Relaxed structures: P63/mmc Tb(10-11) on I-4 Zr3Te(101)

3 cells of Tb(10-11) on 1 of Zr3Te(101), with [1-10-1] along [1-1-1]; the film is strained by +4.2% and −1.7% in the plane and −0.9% along its normal. The learned potential PET-MAD placed the film on the substrate, for up to three pairs of terminations. DFT then relaxed up to 6 Å on each side of the interface, with the rest of the substrate held and the rest of the film rigid, and the same atoms of each slab alone.

The interface (Tb30Te12Zr36), relaxed in r2SCAN+rVV10:
78
Lattice="8.5183 0 0 0.9365 8.4667 0 0 0 40.96" pbc="T T F"
Zr 7.015 0.394 6.774
Te 2.978 2.025 6.8
Zr 2.119 8.184 7.538
Zr 8.723 2.822 7.859
Zr 2.841 4.787 7.867
Zr 5.527 2.727 8.118
Zr 5.538 8.269 8.238
Zr 8.316 6.277 8.568
Te 5.447 5.48 8.97
Zr 7.737 0.604 9.709
Zr 2.35 1.751 9.776
Zr 2.959 6.983 10.058
Te 1.338 4.483 10.222
Te 5.141 1.421 10.617
Zr 7.152 3.743 10.76
Zr 4.072 4.106 11.283
Zr 6.021 6.959 11.509
Te 0.939 0.348 12.081
Zr 8.87 6.372 12.379
Zr 1.165 3.201 12.828
Zr 6.811 1.312 12.936
Zr 3.599 1.065 13.021
Zr 3.567 6.508 13.29
Zr 6.515 4.579 13.585
Te 3.657 3.767 14.221
Zr 6.829 7.37 14.627
Zr 0.436 0.1 14.959
Zr 1.166 5.358 15.174
Te 8.118 2.868 15.284
Te 4.233 8.192 15.611
Zr 5.404 1.998 15.797
Zr 2.279 2.365 16.449
Zr 4.174 5.338 16.591
Te 8.56 7.146 17.14
Zr 7.037 4.69 17.436
Zr 7.839 1.551 17.934
Zr 5.906 8.074 17.924
Zr 2.68 7.928 18.176
Zr 1.696 4.883 18.43
Zr 4.636 2.911 18.603
Te 1.786 2.236 19.425
Zr 5.045 5.703 19.57
Zr 8.028 6.805 19.989
Te 6.177 1.149 20.255
Zr 7.618 3.692 20.363
Zr 3.516 0.154 20.581
Te 2.52 6.442 20.832
Zr 0.31 0.606 21.281
Tb 2.953 3.102 22.154
Tb 5.822 0.085 23.001
Tb 5.638 5.296 23.01
Tb 8.999 5.771 22.971
Tb 3.344 8.087 23.509
Tb 8.203 2.523 23.651
Tb 5.386 2.55 25.511
Tb 2.912 5.281 25.512
Tb 9.002 8.149 25.565
Tb 2.08 2.036 25.988
Tb 7.937 4.889 26.088
Tb 5.574 7.561 26.055
Tb 7.854 2.123 28.217
Tb 5.326 4.945 28.217
Tb 2.799 7.767 28.217
Tb 4.434 1.597 28.713
Tb 1.907 4.419 28.713
Tb 7.898 7.241 28.713
Tb 1.719 1.71 30.977
Tb 7.71 4.532 30.977
Tb 5.183 7.354 30.977
Tb 6.82 1.186 31.505
Tb 4.293 4.008 31.505
Tb 1.766 6.831 31.505
Tb 4.067 1.266 33.599
Tb 1.54 4.088 33.599
Tb 7.531 6.911 33.599
Tb 0.653 0.736 34.094
Tb 6.644 3.558 34.094
Tb 4.117 6.38 34.094

The strained slab of P63/mmc Tb(10-11) alone (Tb30), relaxed in r2SCAN+rVV10:
30
Lattice="8.5183 0 0 0.9365 8.4667 0 0 0 25.6" pbc="T T F"
Tb 5.554 0.083 7.244
Tb 3.026 2.904 7.245
Tb 9.018 5.727 7.244
Tb 8.146 2.402 7.748
Tb 5.619 5.224 7.747
Tb 3.091 8.046 7.746
Tb 5.4 2.487 9.812
Tb 2.873 5.31 9.812
Tb 8.864 8.131 9.812
Tb 1.979 1.963 10.325
Tb 7.97 4.785 10.324
Tb 5.442 7.608 10.324
Tb 7.781 2.075 12.549
Tb 5.254 4.898 12.549
Tb 2.727 7.72 12.549
Tb 4.362 1.549 13.044
Tb 1.835 4.371 13.044
Tb 7.826 7.194 13.044
Tb 1.647 1.663 15.308
Tb 7.638 4.485 15.308
Tb 5.111 7.307 15.308
Tb 6.748 1.139 15.836
Tb 4.22 3.961 15.836
Tb 1.693 6.783 15.836
Tb 3.995 1.218 17.93
Tb 1.467 4.041 17.93
Tb 7.458 6.863 17.93
Tb 0.581 0.688 18.425
Tb 6.572 3.51 18.425
Tb 4.044 6.332 18.425

The interface (Tb30Te12Zr36), relaxed in r2SCAN+rVV10:
78
Lattice="8.5183 0 0 0.9365 8.4667 0 0 0 40.32" pbc="T T F"
Zr 6.208 5.444 6.563
Zr 6.963 0.281 6.724
Te 2.923 2.004 6.85
Zr 2.138 8.134 7.529
Zr 8.657 2.907 7.778
Zr 3.087 4.837 7.772
Zr 5.521 2.807 8.089
Zr 5.486 8.171 8.195
Zr 8.256 6.286 8.623
Te 5.427 5.493 9.264
Zr 7.748 0.629 9.662
Zr 2.304 1.725 9.813
Zr 2.965 6.989 10.108
Te 1.408 4.476 10.153
Te 5.136 1.407 10.597
Zr 7.221 3.725 10.777
Zr 4.064 4.025 11.365
Zr 6.055 7.023 11.6
Te 0.939 0.348 12.099
Zr 8.87 6.372 12.397
Zr 1.165 3.201 12.846
Zr 3.599 1.065 13.039
Zr 6.811 1.312 12.954
Zr 3.567 6.508 13.308
Zr 6.515 4.579 13.603
Te 3.657 3.767 14.239
Zr 6.829 7.37 14.645
Zr 0.436 0.1 14.976
Zr 1.166 5.358 15.192
Te 8.118 2.868 15.302
Te 4.224 8.193 15.609
Zr 5.408 1.986 15.787
Zr 2.296 2.336 16.474
Zr 4.163 5.313 16.618
Te 8.559 7.153 17.196
Zr 6.985 4.733 17.4
Zr 7.835 1.564 17.894
Zr 5.868 8.108 17.966
Zr 2.7 7.914 18.102
Zr 1.672 4.801 18.397
Zr 4.606 2.84 18.657
Te 1.739 2.098 19.493
Zr 4.934 5.656 19.645
Zr 7.78 3.731 20.065
Zr 7.805 6.792 20.076
Te 6.307 1.148 20.351
Zr 3.591 0.164 20.691
Te 2.223 6.547 20.682
Tb 0.348 0.688 22.076
Tb 2.76 3.233 22.22
Tb 6.105 3.45 22.435
Tb 4.277 6.224 22.824
Tb 8.795 5.71 22.987
Tb 6.67 8.42 23.144
Tb 2.773 0.393 24.88
Tb 8.736 2.943 24.995
Tb 6.253 5.832 25.387
Tb 5.305 2.566 25.592
Tb 2.774 5.25 25.591
Tb 8.918 8.128 25.617
Tb 2.634 2.603 27.797
Tb 8.625 5.425 27.797
Tb 6.098 8.248 27.797
Tb 7.733 2.077 28.292
Tb 5.206 4.899 28.292
Tb 2.679 7.721 28.292
Tb 5.018 2.19 30.556
Tb 2.491 5.013 30.556
Tb 8.482 7.835 30.556
Tb 1.601 1.666 31.084
Tb 7.592 4.489 31.084
Tb 5.065 7.311 31.084
Tb 7.366 1.746 33.178
Tb 4.839 4.569 33.178
Tb 2.311 7.391 33.178
Tb 3.952 1.216 33.673
Tb 1.425 4.038 33.673
Tb 7.416 6.86 33.673
